Relaxed structures: Fd-3m Lu2Ti2O7(110) on Pm-3m BaSnO3(110)

1 cell of Lu2Ti2O7(110) on 3 of BaSnO3(110), with [1-10] along [1-11]; the film is strained by +1.6% and +1.6% in the plane and −1.0% along its normal. The learned potential PET-MAD placed the film on the substrate, for up to three pairs of terminations. DFT then relaxed up to 6 Å on each side of the interface, with the rest of the substrate held and the rest of the film rigid, and the same atoms of each slab alone.

The interface (21 Ba, 24 Lu, 147 O, 21 Sn and 24 Ti atoms), relaxed in r2SCAN+rVV10:
237
Lattice="4.1233 5.8312 0 -8.2465 5.8312 0 0 0 56" pbc="T T F"
O -6.184 4.471 7.106
O -2.061 4.47 7.106
O 2.063 4.471 7.106
Ba -4.122 5.684 8.115
Ba 0.001 5.684 8.115
Ba -4.122 11.515 8.115
O 0.001 2.621 8.258
O -4.122 8.452 8.258
O 0.001 8.452 8.258
Sn -2.06 2.974 8.356
Sn 2.063 2.974 8.356
Sn -2.06 8.805 8.356
O -6.185 7.136 9.554
O -2.061 7.136 9.554
O 2.062 7.136 9.554
O -2.065 4.23 9.927
O 2.058 4.23 9.927
O -2.065 10.061 9.927
O -0.001 0.017 11.186
Ba -0.002 2.889 11.236
Sn -6.185 5.826 11.19
O -4.124 5.848 11.186
Sn -2.062 5.826 11.19
O -0.001 5.848 11.186
Sn 2.061 5.826 11.19
Ba -4.126 8.72 11.236
Ba -0.003 8.72 11.236
O -2.062 1.458 12.659
O -6.185 4.373 12.659
O -2.062 4.373 12.659
O 2.062 4.373 12.659
O -6.185 7.289 12.659
O -2.062 7.289 12.659
Ba 0 0 14.116
O -4.123 2.916 14.116
Sn -2.062 2.916 14.116
O 0 2.916 14.116
Sn 2.062 2.916 14.116
Ba -4.123 5.831 14.116
Ba 0 5.831 14.116
O -4.123 8.747 14.116
Sn -2.062 8.747 14.116
O -2.062 1.458 15.574
O -6.185 4.373 15.574
O -2.062 4.373 15.574
O 2.062 4.373 15.574
O -6.185 7.289 15.574
O -2.062 7.289 15.574
O 0 0 17.032
Ba -4.123 2.916 17.032
Ba 0 2.916 17.032
Sn -6.185 5.831 17.032
O -4.123 5.831 17.032
Sn -2.062 5.831 17.032
O 0 5.831 17.032
Sn 2.062 5.831 17.032
Ba -4.123 8.747 17.032
O -2.062 1.458 18.49
O -6.185 4.373 18.49
O -2.062 4.373 18.49
O 2.062 4.373 18.49
O -6.185 7.289 18.49
O -2.062 7.289 18.49
Ba 0 0 19.948
O -4.123 2.916 19.948
Sn -2.062 2.916 19.948
O 0 2.916 19.948
Sn 2.062 2.916 19.948
Ba -4.123 5.831 19.948
Ba 0 5.831 19.948
O -4.123 8.747 19.948
Sn -2.062 8.747 19.948
O -2.062 1.458 21.405
O -6.185 4.373 21.405
O -2.062 4.373 21.405
O 2.062 4.373 21.405
O -6.185 7.289 21.405
O -2.062 7.289 21.405
Ba 0.007 2.885 22.801
O -8.225 5.844 22.802
O -0.002 5.85 22.801
Sn 2.103 5.842 22.831
Sn -6.2 5.822 22.912
O -4.14 5.847 22.882
Sn -2.081 5.827 22.867
Ba -4.101 8.745 22.865
Ba -0.024 8.742 22.854
O -2.097 4.214 24.128
O 2.095 4.345 24.195
O -2.03 10.128 24.319
O 2.059 7.224 24.359
O -6.159 7.187 24.502
O -2.071 7.227 24.454
Ba 0.103 5.765 25.515
O 0.075 2.801 25.609
Sn -1.951 2.912 25.706
Sn 2.054 3.036 25.701
O -4.2 8.67 25.759
Ba -4.232 5.773 25.864
Sn -2.166 8.771 25.882
O -0.017 8.583 25.978
Ba 4.074 5.795 26.381
O -1.93 4.695 26.656
O 1.982 4.404 27.143
O -6.237 4.415 27.269
O -1.89 1.931 27.464
O -2.417 7.405 27.589
O -0.146 6.084 28.009
Lu 0.139 8.19 28.132
Ti -1.853 5.448 28.284
O -3.7 4.608 28.438
Lu 1.335 4.982 29.152
O -4.78 6.965 29.248
O 3.53 5.632 29.303
Ti -3.176 7.882 29.333
O 1.057 2.886 29.503
O -1.227 4.257 29.491
Lu -0.921 2.095 29.574
Ti -5.072 4.857 29.612
O -1.322 8.833 29.702
O 1.189 7.264 29.795
O -2.34 6.48 30.078
O -3.899 8.9 30.774
O -6.356 5.639 30.86
Lu -5.964 7.895 30.904
Ti -4.203 10.983 31.013
O -4.025 4.559 31.119
Ti -1.982 5.041 31.301
O 2.263 4.653 31.447
Lu 0.226 8.056 31.409
O -0.241 1.148 31.534
O -1.896 3.206 31.634
O -0.29 5.697 31.638
Lu -5.361 5.114 32.923
Ti 1.041 5.125 32.926
O -2.669 5.793 32.877
O -5.184 7.304 32.936
O -3.456 10.432 32.922
Ti -0.952 2.204 32.992
O 0.629 3.232 33.015
O 1.391 7.061 33.032
O -1.126 8.74 32.994
Lu -3.175 8.111 33.14
O -0.172 1.237 34.403
O -1.908 3.186 34.408
O 2.221 4.652 34.407
O -0.184 5.604 34.403
Ti -2.072 5.126 34.688
Lu -6.196 8.047 34.687
Lu -0.007 8.04 34.686
Ti -4.137 10.96 34.691
O -3.963 4.649 34.971
O -6.371 5.604 34.975
O -2.233 7.068 34.973
O -3.971 9.018 34.972
Lu -1.04 2.213 36.429
O 1.005 2.949 36.428
O -1.401 4.672 36.43
Ti -5.165 5.126 36.427
Lu 1.015 5.128 36.429
O 3.441 5.589 36.429
O -4.796 7.05 36.426
O 1.035 7.304 36.429
Ti -3.1 8.04 36.427
O -1.402 9.034 36.431
O -3.963 4.652 37.886
O -6.369 5.604 37.882
O -2.234 7.068 37.883
O -3.97 9.017 37.887
Ti -2.075 5.129 38.171
Lu -6.192 8.04 38.166
Lu -0.011 8.047 38.166
Ti -4.133 10.957 38.167
O -0.172 1.237 38.452
O -1.909 3.187 38.451
O 2.222 4.649 38.451
O -0.186 5.603 38.455
Ti -1.039 2.209 39.907
O 0.66 3.203 39.911
Lu -5.17 5.128 39.908
Ti 1.02 5.126 39.906
O -2.743 5.589 39.908
O 1.389 7.05 39.906
O -5.15 7.304 39.908
Lu -3.102 8.044 39.909
O -1.057 8.78 39.907
O -3.463 10.503 39.909
O -0.172 1.237 41.362
O -1.908 3.186 41.367
O 2.221 4.652 41.366
O -0.184 5.604 41.361
Ti -2.072 5.126 41.647
Lu -6.196 8.047 41.645
Lu -0.007 8.04 41.645
Ti -4.137 10.96 41.65
O -3.963 4.649 41.93
O -6.371 5.604 41.934
O -2.233 7.068 41.932
O -3.971 9.018 41.931
O 0.959 2.984 43.345
O -4.831 7.078 43.344
O -1.474 9.077 43.321
Lu -1.125 2.35 43.401
O -1.396 4.642 43.443
Ti -5.115 5.072 43.37
Lu 0.841 5.159 43.407
O 3.385 5.653 43.424
Ti -3.033 8.011 43.371
O 0.968 7.35 43.489
O -3.969 4.724 44.831
O -6.424 5.622 44.779
O -2.32 7.052 44.829
O -3.985 9.068 44.773
Lu -6.076 7.963 44.889
Ti -4.097 10.934 44.99
O -0.115 1.333 45.439
O 2.163 4.545 45.434
Ti -2.182 5.203 45.489
Lu 0.123 7.945 45.513
O -1.988 3.257 45.683
O -0.276 5.662 45.669
Lu -5.242 5.166 46.836
O -5.347 7.446 46.784
Lu -3.163 8.105 46.841
O -3.475 10.49 46.801
Ti -0.937 2.041 46.897
Ti 1.22 5.077 46.895
O -1.18 8.873 46.86
O -3.018 5.798 47.018
O 1.488 6.976 46.997
O 0.313 3.438 47.316
O -0.179 1.147 48.338
O 2.318 4.663 48.334
Lu -6.323 8.114 48.46
Ti -3.879 10.773 48.519
O -6.282 5.689 48.796
O -3.991 8.913 48.803

The strained slab of Fd-3m Lu2Ti2O7(110) alone (24 Lu, 84 O and 24 Ti atoms), relaxed in r2SCAN+rVV10:
132
Lattice="4.1233 5.8312 0 -8.2465 5.8312 0 0 0 34.56" pbc="T T F"
O -1.931 3.085 6.723
O -0.075 5.645 6.71
Ti -1.782 4.952 6.963
Lu -0.111 8.201 7.048
O -3.864 4.658 7.163
O -2.169 6.999 7.179
O -1.7 9.271 8.196
O 3.138 5.833 8.463
O -4.657 7.008 8.512
Ti -4.955 5.113 8.603
Ti -2.959 7.884 8.602
Lu -1.108 2.298 8.67
O 0.869 3.068 8.677
O -1.398 4.671 8.689
Lu 0.933 5.187 8.666
O 0.835 7.465 8.697
O -6.467 5.715 9.746
O -4.023 9.089 9.849
Lu -6.047 7.959 9.973
Ti -4.234 11.064 9.968
O -4.024 4.558 10.065
O -2.143 7.193 10.076
Ti -2.019 5.112 10.48
O -0.253 1.232 10.632
O 2.231 4.732 10.629
Lu 0.1 7.984 10.577
O -1.912 3.237 10.673
O -0.214 5.638 10.674
O -2.802 5.637 12.042
O -5.189 7.364 11.981
Lu -3.191 8.288 12.011
O -3.404 10.511 12.016
Ti -0.957 2.199 12.087
O 0.619 3.252 12.141
Ti 1.09 5.094 12.081
Lu -5.255 5.179 12.126
O 1.348 7.11 12.113
O -1.088 8.842 12.13
O -0.15 1.253 13.514
O -1.886 3.201 13.519
O 2.244 4.668 13.518
O -0.162 5.62 13.514
Ti -2.05 5.141 13.799
Lu -6.173 8.063 13.798
Lu 0.015 8.056 13.797
Ti -4.114 10.976 13.803
O -3.941 4.665 14.083
O -6.349 5.619 14.087
O -2.211 7.084 14.084
O -3.949 9.034 14.083
Lu -1.018 2.229 15.541
O 1.027 2.965 15.539
O -1.379 4.688 15.541
Ti -5.143 5.142 15.538
Lu 1.038 5.144 15.54
O 3.464 5.604 15.54
O -4.774 7.065 15.538
O 1.058 7.32 15.54
Ti -3.078 8.056 15.538
O -1.379 9.05 15.543
O -3.941 4.668 16.997
O -6.347 5.62 16.993
O -2.212 7.084 16.994
O -3.948 9.033 16.999
Ti -2.053 5.144 17.282
Lu -6.17 8.056 17.277
Lu 0.012 8.063 17.277
Ti -4.111 10.973 17.279
O -0.149 1.253 17.564
O -1.887 3.203 17.562
O 2.244 4.665 17.562
O -0.164 5.619 17.566
Ti -1.016 2.225 19.018
O 0.682 3.219 19.022
Lu -5.147 5.144 19.02
Ti 1.042 5.142 19.017
O -2.721 5.604 19.02
O 1.411 7.065 19.017
O -5.127 7.32 19.02
Lu -3.08 8.06 19.02
O -1.034 8.796 19.019
O -3.44 10.519 19.02
O -0.15 1.253 20.473
O -1.886 3.201 20.478
O 2.244 4.668 20.477
O -0.162 5.62 20.473
Ti -2.05 5.141 20.758
Lu -6.173 8.063 20.757
Lu 0.015 8.056 20.756
Ti -4.114 10.976 20.761
O -3.941 4.665 21.041
O -6.349 5.619 21.046
O -2.211 7.084 21.043
O -3.949 9.034 21.042
O -1.451 9.093 22.432
Lu -1.102 2.366 22.512
O 0.981 3 22.456
Ti -5.093 5.088 22.481
Lu 0.864 5.175 22.518
O 3.407 5.669 22.535
O -4.808 7.094 22.456
Ti -3.011 8.027 22.482
O -1.374 4.658 22.554
O 0.99 7.366 22.6
O -3.947 4.739 23.942
O -6.402 5.638 23.89
O -2.298 7.067 23.94
O -3.962 9.084 23.884
Lu -6.053 7.979 24.001
Ti -4.074 10.95 24.101
O -0.092 1.348 24.55
O 2.185 4.56 24.546
Ti -2.16 5.219 24.601
Lu 0.145 7.961 24.624
O -1.965 3.273 24.795
O -0.254 5.677 24.78
Lu -5.219 5.182 25.947
O -5.324 7.462 25.895
O -3.453 10.505 25.912
Ti -0.915 2.057 26.008
Ti 1.242 5.092 26.007
Lu -3.14 8.121 25.952
O -1.157 8.889 25.971
O -2.995 5.814 26.129
O 1.511 6.992 26.108
O 0.335 3.454 26.427
O -0.156 1.163 27.449
O 2.341 4.679 27.445
Lu -6.301 8.13 27.572
Ti -3.857 10.789 27.63
O -6.26 5.705 27.907
O -3.969 8.928 27.915
